Relaxed structures: amorphous Al0.6B0.4O0.6N0.6 on GaN

The learned potential PET-MAD made the insulator by melting and quenching. DFT then relaxed each cell, the stacks only partly.

A periodic stack with two interfaces, and hydrogen caps where the channel is cut (Al39B26Ga120H18N163O42), relaxed in r2SCAN:
408
Lattice="9.5674 5.5237 0 -9.5674 5.5237 0 0 0 47.0915" pbc="T T T"
Ga -6.308 5.546 0.007
Ga 3.182 5.483 0.045
Ga 1.576 2.741 0.059
Ga 4.767 2.759 0.079
Ga -3.145 5.448 0.153
N 0.121 7.449 0.541
N 6.351 7.353 0.475
N -0.008 1.791 0.637
N -7.928 4.63 0.591
N 1.554 4.588 0.626
N -3.153 7.34 0.59
N -1.577 10.096 0.574
N 3.186 1.839 0.692
N -4.761 4.57 0.692
N -1.552 4.59 0.743
N 4.788 4.57 0.753
N 3.206 7.279 0.767
Ga -3.196 1.844 2.525
Ga 0.025 7.381 2.549
Ga -0.006 1.833 2.58
Ga 3.187 1.84 2.619
Ga -7.972 4.605 2.561
Ga -4.785 4.594 2.623
Ga -1.583 4.595 2.633
Ga 1.588 4.604 2.586
Ga 4.782 4.606 2.638
Ga -3.183 7.367 2.589
Ga 3.188 7.353 2.648
Ga -1.591 10.126 2.559
N 0 0 3.237
N -4.784 2.762 3.237
N -1.595 2.762 3.237
N 1.595 2.762 3.237
N 4.784 2.762 3.237
N -6.378 5.524 3.237
N -3.189 5.524 3.237
N 0 5.524 3.237
N 3.189 5.524 3.237
N 6.378 5.524 3.237
N -1.595 8.286 3.237
N 1.595 8.286 3.237
Ga 0 0 5.194
Ga -4.784 2.762 5.194
Ga -1.595 2.762 5.194
Ga 1.595 2.762 5.194
Ga 4.784 2.762 5.194
Ga -6.378 5.524 5.194
Ga -3.189 5.524 5.194
Ga 0 5.524 5.194
Ga 3.189 5.524 5.194
Ga 6.378 5.524 5.194
Ga -1.595 8.286 5.194
Ga 1.595 8.286 5.194
N -3.189 1.841 5.835
N 0 1.841 5.835
N 3.189 1.841 5.835
N -7.973 4.603 5.835
N -4.784 4.603 5.835
N -1.595 4.603 5.835
N 1.595 4.603 5.835
N 4.784 4.603 5.835
N 7.973 4.603 5.835
N -3.189 7.365 5.835
N 0 7.365 5.835
N 3.189 7.365 5.835
Ga -3.189 1.841 7.791
Ga 0 1.841 7.791
Ga 3.189 1.841 7.791
Ga -7.973 4.603 7.791
Ga -4.784 4.603 7.791
Ga -1.595 4.603 7.791
Ga 1.595 4.603 7.791
Ga 4.784 4.603 7.791
Ga 7.973 4.603 7.791
Ga -3.189 7.365 7.791
Ga 0 7.365 7.791
Ga 3.189 7.365 7.791
N 0 0 8.432
N -4.784 2.762 8.432
N -1.595 2.762 8.432
N 1.595 2.762 8.432
N 4.784 2.762 8.432
N -6.378 5.524 8.432
N -3.189 5.524 8.432
N 0 5.524 8.432
N 3.189 5.524 8.432
N 6.378 5.524 8.432
N -1.595 8.286 8.432
N 1.595 8.286 8.432
Ga 0 0 10.389
Ga -4.784 2.762 10.389
Ga -1.595 2.762 10.389
Ga 1.595 2.762 10.389
Ga 4.784 2.762 10.389
Ga -6.378 5.524 10.389
Ga -3.189 5.524 10.389
Ga 0 5.524 10.389
Ga 3.189 5.524 10.389
Ga 6.378 5.524 10.389
Ga -1.595 8.286 10.389
Ga 1.595 8.286 10.389
N -3.189 1.841 11.029
N 0 1.841 11.029
N 3.189 1.841 11.029
N -7.973 4.603 11.029
N -4.784 4.603 11.029
N -1.595 4.603 11.029
N 1.595 4.603 11.029
N 4.784 4.603 11.029
N 7.973 4.603 11.029
N -3.189 7.365 11.029
N 0 7.365 11.029
N 3.189 7.365 11.029
H -3.189 1.841 12.049
H 0 1.841 12.049
H 3.189 1.841 12.049
H -7.973 4.603 12.049
H -1.595 4.603 12.049
H 4.784 4.603 12.049
H -3.189 7.365 12.049
H 0 7.365 12.049
H 3.189 7.365 12.049
H -3.189 1.841 16.009
H 0 1.841 16.009
H 3.189 1.841 16.009
H -7.973 4.603 16.009
H -1.595 4.603 16.009
H 4.784 4.603 16.009
H -3.189 7.365 16.009
H 0 7.365 16.009
H 3.189 7.365 16.009
N -3.189 1.841 17.029
N 0 1.841 17.029
N 3.189 1.841 17.029
N -7.973 4.603 17.029
N -4.784 4.603 17.029
N -1.595 4.603 17.029
N 1.595 4.603 17.029
N 4.784 4.603 17.029
N 7.973 4.603 17.029
N -3.189 7.365 17.029
N 0 7.365 17.029
N 3.189 7.365 17.029
Ga 0 0 17.669
Ga -4.784 2.762 17.669
Ga -1.595 2.762 17.669
Ga 1.595 2.762 17.669
Ga 4.784 2.762 17.669
Ga -6.378 5.524 17.669
Ga -3.189 5.524 17.669
Ga 0 5.524 17.669
Ga 3.189 5.524 17.669
Ga 6.378 5.524 17.669
Ga -1.595 8.286 17.669
Ga 1.595 8.286 17.669
N 0 0 19.626
N -4.784 2.762 19.626
N -1.595 2.762 19.626
N 1.595 2.762 19.626
N 4.784 2.762 19.626
N -6.378 5.524 19.626
N -3.189 5.524 19.626
N 0 5.524 19.626
N 3.189 5.524 19.626
N 6.378 5.524 19.626
N -1.595 8.286 19.626
N 1.595 8.286 19.626
Ga -3.189 1.841 20.266
Ga 0 1.841 20.266
Ga 3.189 1.841 20.266
Ga -7.973 4.603 20.266
Ga -4.784 4.603 20.266
Ga -1.595 4.603 20.266
Ga 1.595 4.603 20.266
Ga 4.784 4.603 20.266
Ga 7.973 4.603 20.266
Ga -3.189 7.365 20.266
Ga 0 7.365 20.266
Ga 3.189 7.365 20.266
N -3.189 1.841 22.223
N 0 1.841 22.223
N 3.189 1.841 22.223
N -7.973 4.603 22.223
N -4.784 4.603 22.223
N -1.595 4.603 22.223
N 1.595 4.603 22.223
N 4.784 4.603 22.223
N 7.973 4.603 22.223
N -3.189 7.365 22.223
N 0 7.365 22.223
N 3.189 7.365 22.223
Ga 0 0 22.863
Ga -4.784 2.762 22.863
Ga -1.595 2.762 22.863
Ga 1.595 2.762 22.863
Ga 4.784 2.762 22.863
Ga -6.378 5.524 22.863
Ga -3.189 5.524 22.863
Ga 0 5.524 22.863
Ga 3.189 5.524 22.863
Ga 6.378 5.524 22.863
Ga -1.595 8.286 22.863
Ga 1.595 8.286 22.863
N 0 0 24.82
N -4.784 2.762 24.82
N -1.595 2.762 24.82
N 1.595 2.762 24.82
N 4.784 2.762 24.82
N -6.378 5.524 24.82
N -3.189 5.524 24.82
N 0 5.524 24.82
N 3.189 5.524 24.82
N 6.378 5.524 24.82
N -1.595 8.286 24.82
N 1.595 8.286 24.82
Ga -7.988 4.612 25.45
Ga -4.785 4.609 25.416
Ga -3.18 1.835 25.483
Ga -0.002 1.849 25.472
Ga 3.182 1.852 25.462
Ga -1.562 4.603 25.482
Ga 1.592 4.612 25.461
Ga 4.769 4.591 25.489
Ga 7.964 4.614 25.457
Ga -3.201 7.37 25.491
Ga 0.009 7.362 25.467
Ga 3.182 7.361 25.45
N -4.782 4.639 27.335
N -0.03 1.871 27.432
N 3.132 1.854 27.388
N 4.724 4.547 27.44
N -1.483 4.625 27.43
N 1.602 4.632 27.369
N -8.058 4.682 27.399
N 7.906 4.651 27.424
N 0.027 7.427 27.393
N 3.181 7.388 27.388
N 6.381 7.348 27.462
N -3.206 7.365 27.504
Ga -4.78 2.8 27.926
Ga -3.123 5.474 27.935
Ga -0.098 0.071 28.03
Ga 1.569 2.815 28.043
Ga -6.413 5.546 27.974
Ga -1.577 8.311 27.977
Ga 1.627 8.382 28.047
Ga 3.153 5.533 28.063
Ga 6.265 5.489 28.088
Ga -1.588 2.795 28.151
Ga 0.12 5.605 28.185
Ga -4.881 8.217 28.21
O -3.1 4.809 29.693
O -4.923 2.874 29.778
O 1.269 3.221 29.781
O -1.132 8.647 29.765
O 6.066 4.912 29.931
N -6.301 5.471 29.858
N 0.665 6.08 29.948
N 3.188 5.594 30.02
N 1.879 8.722 29.963
N -1.593 2.807 30.073
O 8.765 5.974 30.13
N -5.242 8.014 30.101
B 1.769 5.312 30.536
Al 3.31 7.464 30.478
Al 0.291 7.789 30.522
B -2.451 3.821 30.563
B -7.276 4.537 30.558
Al -4.662 4.459 30.61
Al 7.703 4.541 30.591
B -5.542 6.675 30.602
B -0.715 1.81 30.707
Al 4.439 4.272 30.73
B 1.065 3.265 31.155
N 0.259 2.181 31.731
O -3.176 3.926 31.743
N 1.68 4.451 31.747
N -4.993 5.971 31.749
O -7.59 4.821 31.854
O 3.64 7.672 32.108
O 0.053 8.346 32.12
O -2.267 9.546 32.178
O 4.392 4.539 32.583
O -2.024 6.436 32.616
Al -3.422 5.506 32.718
Al -6.249 5.321 33.151
Al -1.462 7.952 33.169
Al 6.026 4.376 33.335
Al 2.641 4.816 33.274
Al 0.609 1.496 33.406
Al 0.819 9.356 33.376
O -0.058 10.899 33.695
Al 3.397 7.834 33.775
O -7.228 6.668 33.912
O -4.622 5.025 33.961
O 2.508 9.35 34.019
O -3.042 8.428 34.138
O 2.328 6.446 34.195
N 6.563 5.796 34.354
O -2.258 3.804 34.588
B 5.718 6.798 34.596
N -0.172 8.194 34.568
N 2.134 3.676 34.722
O -0.591 2.014 34.786
N 4.878 7.781 34.804
Al 8.303 5.844 34.933
Al -3.953 3.954 35.182
Al 2.981 2.08 35.326
B -1.543 2.98 35.375
B 1.289 4.454 35.376
Al 1.003 7.042 35.375
B -3.433 7.974 35.424
N -4.822 7.83 35.636
O 0.522 5.353 35.836
Al -0.894 8.53 36.241
O -2.419 7.757 36.29
O -1.076 10.35 36.353
O -1.787 2.805 36.688
N -4.266 4.437 36.849
B -5.158 7.597 37.036
N 0.767 7.949 37.112
N -6.521 6.969 37.165
Al -5.801 5.084 37.46
Al -2.967 3.599 37.796
B 8.256 5.003 37.816
B 0.88 9.361 37.781
N -7.584 4.683 37.925
O -4.313 7.887 38.001
O 7.277 5.814 38.17
N -0.397 9.7 38.528
Al 0.967 7.013 38.736
O 3.667 8.372 38.73
N 0.543 5.224 38.843
B -0.772 4.977 38.882
Al -7.467 6.411 38.95
N -2.048 4.721 39.007
N 3.48 4.367 39.231
N -3.506 2.522 39.288
O -5.695 5.511 39.322
Al 4.886 3.238 39.4
B 4.649 7.711 39.372
Al 6.337 6.158 39.627
Al -6.876 3.989 39.734
Al 1.777 4.123 39.785
O 6.119 4.333 40.008
O 1.566 2.374 40.13
B 3.468 5.428 40.168
N 1.365 8.066 40.163
N 4.383 6.564 40.27
Al 0.221 9.587 40.303
Al -2.899 3.913 40.434
B -4.8 5.973 40.361
N -8.049 5.381 40.546
N -4.704 7.347 40.581
N 2.236 5.452 41.066
O 7.375 6.096 41.107
Al 2.815 7.317 41.231
N -4.202 4.95 41.252
O 3.443 8.998 41.356
Al 6.942 4.408 41.525
Al 1.619 1.3 41.689
N -0.987 9.136 41.665
N -1.712 3.363 41.756
B -5.151 4.164 42.034
Al -1.524 1.606 42.311
B -0.639 3.94 42.272
Al -4.708 7.734 42.277
B -0.585 8.115 42.378
Al 1.292 5.834 42.628
O 5.828 3.716 42.725
O 3.123 1.876 42.812
N 0.466 4.247 42.946
O 2.557 7.034 43.045
N 0.249 1.381 43.051
N -0.247 7.071 43.169
N -5.158 4.147 43.461
O -3.719 6.968 43.573
N 7.675 6.143 43.814
O 5.412 6.942 43.962
B -0.489 0.502 44.085
Al 0.389 2.894 44.223
Al -4.145 5.438 44.213
B 6.361 6.04 44.325
Al 3.704 7.03 44.373
Al -3.305 8.621 44.388
B -0.822 6.971 44.493
Al -6.358 7.345 44.6
B -5.952 4.212 44.668
O -1.653 8.041 45.046
B 4.532 4.513 45.212
B -1.47 4.652 45.194
N 6.006 4.889 45.206
O -9.426 5.488 45.168
N -5.895 5.613 45.223
O 1.745 2.523 45.289
N 4.526 3.015 45.26
N -1.063 3.306 45.275
N 3.46 5.433 45.28
N -0.584 5.788 45.268
O -2.9 4.973 45.364
N 3.296 8.544 45.495
Ga -1.551 2.761 47.013
Ga -1.536 8.255 47.035
Ga 1.848 8.348 47.014
Ga 0.023 11.027 47.004
Ga 6.344 5.437 47.059
Ga -0.003 5.571 47.08
Ga 4.659 8.281 47.068

A periodic stack with two interfaces, and hydrogen caps where the channel is cut (Al39B26Ga120H18N163O42), relaxed in r2SCAN:
408
Lattice="9.5674 5.5237 0 -9.5674 5.5237 0 0 0 46.4367" pbc="T T T"
Ga 4.708 2.761 0
Ga -6.404 5.491 0.002
Ga 1.576 8.21 0.1
Ga 3.245 5.577 0.163
Ga -0.007 5.496 0.292
N -0.056 1.795 0.525
N -4.784 4.564 0.626
N -1.615 4.577 0.615
N 4.867 4.588 0.641
N -3.286 7.315 0.622
N -0.091 7.349 0.613
N -1.611 10.077 0.593
N 3.12 1.841 0.673
N 1.602 4.587 0.681
N 6.365 7.345 0.67
N 1.572 10.066 0.688
N 3.156 7.378 0.781
Ga -0.014 1.831 2.538
Ga 3.183 1.839 2.596
Ga -7.973 4.603 2.605
Ga -4.784 4.596 2.565
Ga -1.619 4.587 2.6
Ga 1.607 4.592 2.641
Ga 4.815 4.596 2.59
Ga -3.203 7.358 2.567
Ga -0.017 7.384 2.603
Ga 6.374 7.357 2.585
Ga -1.602 10.121 2.553
Ga 3.193 7.378 2.66
N 0 0 3.237
N -4.784 2.762 3.237
N -1.595 2.762 3.237
N 1.595 2.762 3.237
N 4.784 2.762 3.237
N -6.378 5.524 3.237
N -3.189 5.524 3.237
N 0 5.524 3.237
N 3.189 5.524 3.237
N 6.378 5.524 3.237
N -1.595 8.286 3.237
N 1.595 8.286 3.237
Ga 0 0 5.194
Ga -4.784 2.762 5.194
Ga -1.595 2.762 5.194
Ga 1.595 2.762 5.194
Ga 4.784 2.762 5.194
Ga -6.378 5.524 5.194
Ga -3.189 5.524 5.194
Ga 0 5.524 5.194
Ga 3.189 5.524 5.194
Ga 6.378 5.524 5.194
Ga -1.595 8.286 5.194
Ga 1.595 8.286 5.194
N -3.189 1.841 5.835
N 0 1.841 5.835
N 3.189 1.841 5.835
N -7.973 4.603 5.835
N -4.784 4.603 5.835
N -1.595 4.603 5.835
N 1.595 4.603 5.835
N 4.784 4.603 5.835
N 7.973 4.603 5.835
N -3.189 7.365 5.835
N 0 7.365 5.835
N 3.189 7.365 5.835
Ga -3.189 1.841 7.792
Ga 0 1.841 7.792
Ga 3.189 1.841 7.792
Ga -7.973 4.603 7.792
Ga -4.784 4.603 7.792
Ga -1.595 4.603 7.792
Ga 1.595 4.603 7.792
Ga 4.784 4.603 7.792
Ga 7.973 4.603 7.792
Ga -3.189 7.365 7.792
Ga 0 7.365 7.792
Ga 3.189 7.365 7.792
N 0 0 8.432
N -4.784 2.762 8.432
N -1.595 2.762 8.432
N 1.595 2.762 8.432
N 4.784 2.762 8.432
N -6.378 5.524 8.432
N -3.189 5.524 8.432
N 0 5.524 8.432
N 3.189 5.524 8.432
N 6.378 5.524 8.432
N -1.595 8.286 8.432
N 1.595 8.286 8.432
Ga 0 0 10.389
Ga -4.784 2.762 10.389
Ga -1.595 2.762 10.389
Ga 1.595 2.762 10.389
Ga 4.784 2.762 10.389
Ga -6.378 5.524 10.389
Ga -3.189 5.524 10.389
Ga 0 5.524 10.389
Ga 3.189 5.524 10.389
Ga 6.378 5.524 10.389
Ga -1.595 8.286 10.389
Ga 1.595 8.286 10.389
N -3.189 1.841 11.029
N 0 1.841 11.029
N 3.189 1.841 11.029
N -7.973 4.603 11.029
N -4.784 4.603 11.029
N -1.595 4.603 11.029
N 1.595 4.603 11.029
N 4.784 4.603 11.029
N 7.973 4.603 11.029
N -3.189 7.365 11.029
N 0 7.365 11.029
N 3.189 7.365 11.029
H -3.189 1.841 12.049
H 0 1.841 12.049
H 3.189 1.841 12.049
H -7.973 4.603 12.049
H -1.595 4.603 12.049
H 4.784 4.603 12.049
H -3.189 7.365 12.049
H 0 7.365 12.049
H 3.189 7.365 12.049
H -3.189 1.841 16.009
H 0 1.841 16.009
H 3.189 1.841 16.009
H -7.973 4.603 16.009
H -1.595 4.603 16.009
H 4.784 4.603 16.009
H -3.189 7.365 16.009
H 0 7.365 16.009
H 3.189 7.365 16.009
N -3.189 1.841 17.029
N 0 1.841 17.029
N 3.189 1.841 17.029
N -7.973 4.603 17.029
N -4.784 4.603 17.029
N -1.595 4.603 17.029
N 1.595 4.603 17.029
N 4.784 4.603 17.029
N 7.973 4.603 17.029
N -3.189 7.365 17.029
N 0 7.365 17.029
N 3.189 7.365 17.029
Ga 0 0 17.669
Ga -4.784 2.762 17.669
Ga -1.595 2.762 17.669
Ga 1.595 2.762 17.669
Ga 4.784 2.762 17.669
Ga -6.378 5.524 17.669
Ga -3.189 5.524 17.669
Ga 0 5.524 17.669
Ga 3.189 5.524 17.669
Ga 6.378 5.524 17.669
Ga -1.595 8.286 17.669
Ga 1.595 8.286 17.669
N 0 0 19.626
N -4.784 2.762 19.626
N -1.595 2.762 19.626
N 1.595 2.762 19.626
N 4.784 2.762 19.626
N -6.378 5.524 19.626
N -3.189 5.524 19.626
N 0 5.524 19.626
N 3.189 5.524 19.626
N 6.378 5.524 19.626
N -1.595 8.286 19.626
N 1.595 8.286 19.626
Ga -3.189 1.841 20.266
Ga 0 1.841 20.266
Ga 3.189 1.841 20.266
Ga -7.973 4.603 20.266
Ga -4.784 4.603 20.266
Ga -1.595 4.603 20.266
Ga 1.595 4.603 20.266
Ga 4.784 4.603 20.266
Ga 7.973 4.603 20.266
Ga -3.189 7.365 20.266
Ga 0 7.365 20.266
Ga 3.189 7.365 20.266
N -3.189 1.841 22.223
N 0 1.841 22.223
N 3.189 1.841 22.223
N -7.973 4.603 22.223
N -4.784 4.603 22.223
N -1.595 4.603 22.223
N 1.595 4.603 22.223
N 4.784 4.603 22.223
N 7.973 4.603 22.223
N -3.189 7.365 22.223
N 0 7.365 22.223
N 3.189 7.365 22.223
Ga 0 0 22.863
Ga -4.784 2.762 22.863
Ga -1.595 2.762 22.863
Ga 1.595 2.762 22.863
Ga 4.784 2.762 22.863
Ga -6.378 5.524 22.863
Ga -3.189 5.524 22.863
Ga 0 5.524 22.863
Ga 3.189 5.524 22.863
Ga 6.378 5.524 22.863
Ga -1.595 8.286 22.863
Ga 1.595 8.286 22.863
N 0 0 24.82
N -4.784 2.762 24.82
N -1.595 2.762 24.82
N 1.595 2.762 24.82
N 4.784 2.762 24.82
N -6.378 5.524 24.82
N -3.189 5.524 24.82
N 0 5.524 24.82
N 3.189 5.524 24.82
N 6.378 5.524 24.82
N -1.595 8.286 24.82
N 1.595 8.286 24.82
Ga -3.182 1.841 25.427
Ga -0.01 1.851 25.437
Ga -4.77 4.593 25.385
Ga -1.586 4.608 25.447
Ga 3.191 7.35 25.444
Ga 3.208 1.87 25.459
Ga 1.615 4.617 25.503
Ga 4.775 4.595 25.525
Ga 7.967 4.609 25.463
Ga -3.178 7.395 25.51
Ga 0.004 7.371 25.505
Ga 1.575 10.117 25.451
N -3.175 1.884 27.325
N -0.017 1.914 27.342
N -4.764 4.612 27.328
N 3.232 7.346 27.348
N -1.574 4.682 27.386
N 7.983 4.669 27.383
N -7.982 4.629 27.458
N 1.673 4.633 27.473
N 4.784 4.561 27.492
N -6.293 7.391 27.451
N -3.095 7.436 27.491
N 0.071 7.404 27.48
Ga -6.351 5.535 27.742
Ga -3.179 5.572 27.937
Ga 4.8 8.274 27.92
Ga -0.032 0.106 28.014
Ga -1.613 2.842 28.043
Ga 1.607 2.757 28.011
Ga 0.047 5.545 28.048
Ga 6.364 5.572 28.025
Ga 1.706 8.277 28.116
Ga 3.271 5.581 28.228
Ga -1.468 8.409 28.174
Ga -4.686 8.282 28.307
N 1.455 2.431 29.841
O -4.846 2.906 29.802
O -3.808 5.448 29.775
O 2.297 8.266 29.837
N -1.845 2.979 29.905
O 0.173 5.299 29.874
N 6.28 5.777 29.875
N -0.129 0.306 29.955
N -1.041 8.931 29.99
N 3.674 6.069 30.116
N -4.449 7.894 30.234
B 3.508 7.71 30.332
B -3.499 6.732 30.357
Al -1.885 1.238 30.503
B 0.912 1.249 30.534
Al -3.443 3.799 30.493
B 5.067 5.719 30.568
B -0.348 10.021 30.597
Al 0.463 3.79 30.803
N -2.142 6.858 30.765
B -1.871 8.272 30.963
Al -0.576 6.036 31.335
Al 2.667 2.512 31.447
N 1.978 4.195 31.82
O 3.489 7.699 31.811
N 1.347 1.251 31.889
Al 5.391 3.396 31.875
Al 2.587 5.976 31.885
O 5.189 5.266 31.968
O 0.908 6.861 32.006
N -0.044 9.861 32.022
O -0.763 4.382 32.079
N -2.376 8.87 32.198
N -1.765 1.388 32.327
N -3.616 3.812 32.336
Al -0.081 0.555 32.747
O -4.437 6.139 32.723
Al 1.025 8.45 32.84
N 3.932 2.734 32.903
Al -1.837 3.209 32.882
B -1.129 9.107 32.868
B -4.029 4.912 33.209
Al 4.278 8.438 33.226
Al 6.363 6.114 33.261
Al 2.5 3.974 33.583
B -5.121 7.055 33.555
O 3.076 5.638 33.715
N -0.44 8.516 33.946
O 2.511 8.764 33.873
N 5.223 7.257 34.272
O -0.2 0.808 34.467
N -4.214 4.543 34.586
O -1.602 3.053 34.672
N 7.153 5.247 34.677
N -5.234 6.802 34.943
N 1.659 3.398 35.084
Al 4.075 6.07 35.16
Al -3.321 2.996 35.288
B 8.268 5.884 35.258
Al 0.098 2.335 35.48
B -4.519 5.668 35.486
Al -1.107 7.849 35.47
O -1.609 6.218 35.559
Al 2.015 8.591 35.571
B 6.453 4.397 35.651
Al 2.993 2.189 35.776
N 5.049 4.686 36.022
O 1.685 1.054 36.053
O 2.718 6.955 36.093
O -2.382 8.875 36.144
O 0.588 7.76 36.29
O -1.128 0.811 36.541
O -7.39 4.361 36.651
B 1.403 6.69 36.702
B -7.916 5.559 36.931
N -4.042 5.572 36.862
O -3.465 2.682 36.953
Al 1.575 3.992 36.967
Al -2.278 5.854 37.065
O 0.148 2.922 37.23
B 4.604 3.933 37.176
N 3.299 3.247 37.305
N 1.061 5.641 37.522
B -4.967 5.159 37.869
B -4.37 2.618 37.963
Al -0.495 1.467 38.078
O -8.561 5.848 38.162
O -5.958 6.119 38.207
N 5.449 3.513 38.331
N -5.047 3.844 38.44
O 4.925 6.908 38.518
N -1.333 6.026 38.572
B 0.089 5.807 38.677
Al -5.414 7.778 38.728
B 6.546 4.083 38.88
O 7.581 4.532 39.424
Al -7.375 6.016 39.501
B -5.857 3.64 39.608
B 4.126 6.721 39.678
N -0.997 1.571 39.787
O 2.796 2.174 39.933
O 0.672 5.706 39.91
O -3.954 6.241 39.954
Al -2.225 6.011 40.179
N 3.49 7.921 40.165
N 4.012 5.498 40.392
N -6.364 4.801 40.471
O -8.618 5.273 40.765
Al 8.65 5.555 40.837
O -1.525 4.522 41.041
Al -1.109 2.784 41.079
Al 2.41 3.096 41.336
B -7.596 4.45 41.264
Al -4.704 5.438 41.331
Al 0.083 5.268 41.471
O 0.668 3.5 41.663
B 3.678 5.574 41.716
N -1.881 7.079 41.722
B -1.579 8.384 41.757
Al 3.896 8.396 41.883
N -1.338 9.674 41.994
N -4.204 3.905 42.141
O 3.239 4.289 42.333
N 2.025 9.078 42.357
N -0.972 1.512 42.566
O 2.247 1.819 42.595
O -4.574 6.727 42.622
N 3.626 6.748 42.649
O 0.706 6.048 42.847
Al 1.805 7.308 43.131
Al 0.599 2.378 43.171
Al -2.889 6.909 43.414
Al -5.978 6.844 43.686
B -1.807 1.555 43.798
Al -3.574 3.655 43.817
Al -1.497 9.876 43.814
Al 1.709 9.848 44.031
Al 2.96 4.11 44.083
B 4.034 6.781 44.095
N -1.943 2.836 44.431
O 7.217 5.87 44.392
O -3.171 5.414 44.497
N -2.199 8.3 44.457
O 4.04 2.786 44.644
O 1.363 3.262 44.562
N -6.64 5.496 44.619
N 4.728 7.945 44.58
O 0.081 10.425 44.564
O 1.611 8.175 44.696
N 3.397 5.681 44.789
Ga -1.686 2.752 46.294
Ga -1.742 8.23 46.269
Ga 1.537 2.747 46.432
Ga -3.226 5.5 46.384
Ga 6.438 5.573 46.373
Ga 4.726 8.219 46.42
Ga 0.009 10.944 46.413
